Relaxed structures: P4/mmm TiAl(101) on R-3m PtCoO2(01-12)

9 cells of TiAl(101) on 7 of PtCoO2(01-12), with [010] along [4-3-11]; the film is strained by +0.8% and −3.4% in the plane and +0.6% along its normal. The learned potential PET-MAD placed the film on the substrate, for up to three pairs of terminations. DFT then relaxed up to 6 Å on each side of the interface, with the rest of the substrate held and the rest of the film rigid, and the same atoms of each slab alone.

The interface (45 Al, 35 Co, 70 O, 35 Pt and 45 Ti atoms), relaxed in r2SCAN+rVV10:
230
Lattice="-5.6307 6.1582 0 -8.4461 -12.3164 0 0 0 34.56" pbc="T T F"
O -9.852 -9.903 6.561
O -7.036 -9.903 6.561
O -9.852 -3.745 6.561
O -7.036 -3.745 6.561
O -4.221 -3.745 6.561
O -7.036 2.413 6.561
O -4.221 2.413 6.561
Co -11.259 -8.827 7.073
Co -8.443 -8.827 7.073
Pt -12.668 -5.624 7.117
Pt -9.852 -5.624 7.117
Pt -7.037 -5.624 7.117
Pt -4.222 -5.624 7.117
Co -11.259 -2.669 7.073
Co -8.443 -2.669 7.073
Co -5.628 -2.669 7.073
Co -2.812 -2.669 7.073
Pt -7.037 0.534 7.117
Pt -4.222 0.534 7.117
Pt -1.406 0.534 7.117
Co -5.628 3.489 7.073
O -12.666 -7.594 7.529
O -9.851 -7.594 7.529
O -7.036 -7.594 7.529
O -9.851 -1.436 7.529
O -7.036 -1.436 7.529
O -4.221 -1.436 7.529
O -1.405 -1.436 7.529
O -11.261 -9.224 8.877
O -8.445 -9.224 8.877
O -11.261 -3.066 8.877
O -8.445 -3.066 8.877
O -5.63 -3.066 8.877
O -2.815 -3.066 8.877
O -5.63 3.092 8.877
Pt -8.447 -11.162 9.421
Co -9.854 -8.079 9.377
Co -7.038 -8.079 9.377
Pt -11.262 -5.003 9.421
Pt -8.447 -5.003 9.421
Pt -5.632 -5.003 9.421
Co -9.854 -1.921 9.377
Co -7.038 -1.921 9.377
Co -4.223 -1.921 9.377
Co -1.407 -1.921 9.377
Pt -8.447 1.155 9.421
Pt -5.632 1.155 9.421
Pt -2.816 1.155 9.421
Co -4.223 4.237 9.377
O -11.261 -6.94 9.915
O -8.446 -6.94 9.915
O -5.63 -6.94 9.915
O -8.446 -0.782 9.915
O -5.63 -0.782 9.915
O -2.815 -0.782 9.915
O -5.63 5.376 9.915
O -9.853 -8.589 11.205
O -7.037 -8.589 11.205
O -9.853 -2.43 11.205
O -7.037 -2.431 11.205
O -4.222 -2.43 11.205
O -7.037 3.728 11.205
O -4.222 3.728 11.205
Pt -9.854 -10.524 11.727
Co -11.261 -7.445 11.727
Co -8.446 -7.445 11.727
Co -5.631 -7.445 11.727
Pt -12.669 -4.366 11.727
Pt -9.854 -4.366 11.727
Pt -7.038 -4.366 11.727
Pt -4.223 -4.366 11.727
Co -8.446 -1.287 11.727
Co -5.631 -1.287 11.727
Co -2.815 -1.287 11.727
Pt -7.038 1.792 11.727
Pt -4.223 1.792 11.727
Co -5.631 4.871 11.727
O -4.222 -0.136 12.248
O -1.407 -0.136 12.249
O -12.667 -6.295 12.261
O -9.855 -6.295 12.255
O -7.04 -6.294 12.251
O -9.853 -0.137 12.256
O -7.04 -0.137 12.254
O -8.448 -7.947 13.548
O -5.631 -7.948 13.546
O -8.448 -1.789 13.55
O -5.631 -1.79 13.541
O -2.808 -1.796 13.538
O -5.623 4.363 13.543
O -11.265 -7.952 13.552
Pt -8.438 -9.892 14.033
Pt -11.281 -3.738 14.041
Pt -8.461 -3.736 14.028
Pt -5.628 -3.736 14.025
Pt -2.796 -3.741 14.03
Pt -5.624 2.414 14.028
Co -12.67 -6.797 14.091
Co -9.864 -6.793 14.083
Co -7.034 -6.789 14.072
Co -9.85 -0.626 14.088
Co -7.037 -0.636 14.086
Co -4.222 -0.642 14.067
Co -1.398 -0.644 14.065
Pt -2.811 2.419 14.051
O -8.437 -11.807 14.574
O -11.273 -5.645 14.614
O -8.457 -5.647 14.572
O -5.627 -5.642 14.574
O -8.439 0.513 14.601
O -5.627 0.509 14.569
O -2.808 0.496 14.582
O -9.881 -7.314 15.909
O -7.015 -7.307 15.901
O -7.02 -1.17 15.914
O -4.212 -1.199 15.881
O -1.388 -1.199 15.879
O -9.849 -1.127 15.927
O -12.689 -7.317 15.955
Pt -9.863 -9.251 16.405
Pt -9.893 -3.07 16.354
Pt -7.059 -3.116 16.375
Pt -4.214 -3.139 16.371
Pt -6.973 3.024 16.419
Pt -4.186 3.049 16.448
Pt -7.05 -9.23 16.465
Co -8.45 -6.238 16.5
Co -5.576 -0.104 16.52
Co -2.807 -0.124 16.488
Co -0.049 -0.059 16.526
Co -11.282 -6.237 16.563
Co -5.627 -6.199 16.564
Co -8.398 -0.074 16.574
O -1.446 1.117 16.898
O -7.083 -5.054 16.95
O -4.159 1.08 16.998
O -4.173 -5.004 17.127
O -6.991 1.077 17.096
O -12.707 -5.095 17.18
O -9.842 -5.04 17.152
Al -8.556 -8.236 18.521
Ti -5.88 -7.702 18.623
Ti -4.449 -1.923 18.573
Al -1.74 -1.378 18.617
Ti -8.203 2.032 18.585
Ti -9.413 -10.951 18.727
Ti -11.25 -8.81 18.694
Ti -13.029 -6.734 18.683
Ti -7.623 -5.588 18.74
Ti -9.584 -3.598 18.737
Al -3.7 0.692 18.741
Al -5.483 2.9 18.697
Al -10.351 -6.211 18.778
Al -5.057 -4.966 18.795
Al -12.317 -4.132 18.789
Al -6.99 -2.794 18.832
Ti -6.451 0.025 18.789
Al -8.898 -0.909 18.851
Ti -5.419 -3.319 20.938
Al -2.81 -2.541 20.913
Al -9.711 -9.388 21.001
Ti -7.065 -8.735 20.967
Al -11.575 -7.346 21.022
Ti -8.915 -6.708 20.978
Al -6.192 -6.055 21.023
Al -13.458 -5.286 21.013
Ti -10.808 -4.651 20.966
Al -8.088 -3.98 21.034
Al -10.001 -1.937 21.025
Al -4.696 -0.52 20.989
Ti -2.055 0.195 21.026
Ti -9.155 0.817 21.002
Al -6.584 1.604 20.973
Ti -3.93 2.252 20.958
Ti -5.783 4.355 20.987
Ti -7.318 -1.261 21.07
Ti -8.107 -9.874 23.315
Ti -9.984 -7.822 23.315
Al -7.325 -7.137 23.315
Ti -4.666 -6.453 23.315
Ti -11.861 -5.769 23.315
Al -9.202 -5.085 23.315
Ti -6.543 -4.4 23.315
Al -3.884 -3.716 23.315
Al -11.079 -3.032 23.315
Ti -8.42 -2.348 23.315
Al -5.761 -1.664 23.315
Ti -3.102 -0.979 23.315
Al -0.443 -0.295 23.315
Al -7.638 0.389 23.315
Ti -4.979 1.073 23.315
Al -2.32 1.758 23.315
Ti -6.856 3.126 23.315
Al -4.197 3.81 23.315
Ti -9.204 -11.028 25.612
Ti -11.081 -8.975 25.612
Al -8.417 -8.297 25.637
Ti -5.763 -7.606 25.612
Ti -12.958 -6.922 25.612
Al -10.294 -6.244 25.637
Ti -7.64 -5.554 25.612
Al -4.976 -4.876 25.637
Al -12.171 -4.192 25.637
Ti -9.517 -3.501 25.612
Al -6.853 -2.823 25.637
Ti -4.199 -2.132 25.612
Al -1.535 -1.455 25.637
Al -8.73 -0.771 25.637
Ti -6.076 -0.08 25.612
Al -3.412 0.598 25.637
Ti -7.953 1.973 25.612
Al -5.289 2.651 25.637
Ti -6.83 -8.78 27.903
Ti -8.707 -6.728 27.903
Ti -10.584 -4.675 27.903
Ti -5.266 -3.306 27.903
Ti -7.143 -1.254 27.903
Ti -1.825 0.115 27.903
Ti -9.02 0.799 27.903
Ti -3.702 2.167 27.903
Ti -5.579 4.22 27.903
Al -9.493 -9.441 28.031
Al -11.37 -7.388 28.031
Al -6.052 -6.019 28.031
Al -13.246 -5.335 28.031
Al -7.929 -3.967 28.031
Al -2.611 -2.598 28.031
Al -9.806 -1.914 28.031
Al -4.488 -0.546 28.031
Al -6.364 1.507 28.031

The strained slab of P4/mmm TiAl(101) alone (45 Al and 45 Ti atoms), relaxed in r2SCAN+rVV10:
90
Lattice="-5.6307 6.1582 0 -8.4461 -12.3164 0 0 0 23.04" pbc="T T F"
Al -8.581 -8.306 6.811
Al -10.458 -6.253 6.811
Al -5.14 -4.884 6.811
Al -12.335 -4.2 6.812
Al -7.017 -2.831 6.812
Al -1.699 -1.463 6.812
Al -8.894 -0.779 6.811
Al -3.576 0.59 6.812
Al -5.453 2.643 6.811
Ti -9.359 -11.012 6.95
Ti -11.236 -8.959 6.95
Ti -5.918 -7.59 6.95
Ti -13.113 -6.906 6.95
Ti -7.795 -5.538 6.95
Ti -9.672 -3.485 6.95
Ti -6.231 -0.063 6.95
Ti -8.107 1.989 6.95
Ti -4.354 -2.116 6.95
Al -9.658 -9.437 9.197
Ti -7 -8.761 9.204
Al -11.534 -7.384 9.197
Ti -8.877 -6.708 9.204
Al -6.216 -6.016 9.197
Al -13.411 -5.332 9.197
Ti -10.754 -4.655 9.204
Al -8.093 -3.963 9.197
Ti -5.436 -3.287 9.204
Al -2.775 -2.595 9.197
Al -9.97 -1.91 9.197
Ti -7.313 -1.234 9.204
Al -4.653 -0.542 9.197
Ti -1.995 0.134 9.204
Ti -9.189 0.819 9.204
Al -6.529 1.511 9.197
Ti -3.871 2.187 9.204
Ti -5.748 4.24 9.204
Ti -8.091 -9.914 11.518
Ti -9.968 -7.862 11.518
Al -7.309 -7.177 11.518
Ti -4.65 -6.493 11.518
Ti -11.845 -5.809 11.518
Al -9.186 -5.125 11.518
Ti -6.527 -4.44 11.518
Al -3.868 -3.756 11.518
Al -11.063 -3.072 11.518
Ti -8.404 -2.388 11.518
Al -5.745 -1.704 11.518
Ti -3.086 -1.019 11.518
Al -0.427 -0.335 11.518
Al -7.622 0.349 11.518
Ti -4.963 1.033 11.518
Al -2.304 1.718 11.518
Ti -6.84 3.086 11.518
Al -4.181 3.77 11.518
Ti -9.188 -11.068 13.815
Ti -11.065 -9.015 13.815
Al -8.401 -8.337 13.84
Ti -5.747 -7.646 13.815
Ti -12.942 -6.962 13.815
Al -10.278 -6.284 13.84
Ti -7.624 -5.594 13.815
Al -4.96 -4.916 13.84
Al -12.155 -4.232 13.84
Ti -9.501 -3.541 13.815
Al -6.837 -2.863 13.84
Ti -4.183 -2.172 13.815
Al -1.519 -1.495 13.84
Al -8.714 -0.81 13.84
Ti -6.06 -0.12 13.815
Al -3.396 0.558 13.84
Ti -7.937 1.933 13.815
Al -5.273 2.611 13.84
Ti -6.814 -8.82 16.106
Ti -8.691 -6.768 16.106
Ti -10.568 -4.715 16.106
Ti -5.25 -3.346 16.106
Ti -7.127 -1.294 16.106
Ti -1.809 0.075 16.106
Ti -9.004 0.759 16.106
Ti -3.686 2.127 16.106
Ti -5.563 4.18 16.106
Al -9.477 -9.481 16.234
Al -11.354 -7.428 16.234
Al -6.036 -6.059 16.234
Al -13.231 -5.375 16.234
Al -7.913 -4.007 16.234
Al -2.595 -2.638 16.234
Al -9.79 -1.954 16.234
Al -4.472 -0.586 16.234
Al -6.349 1.467 16.234
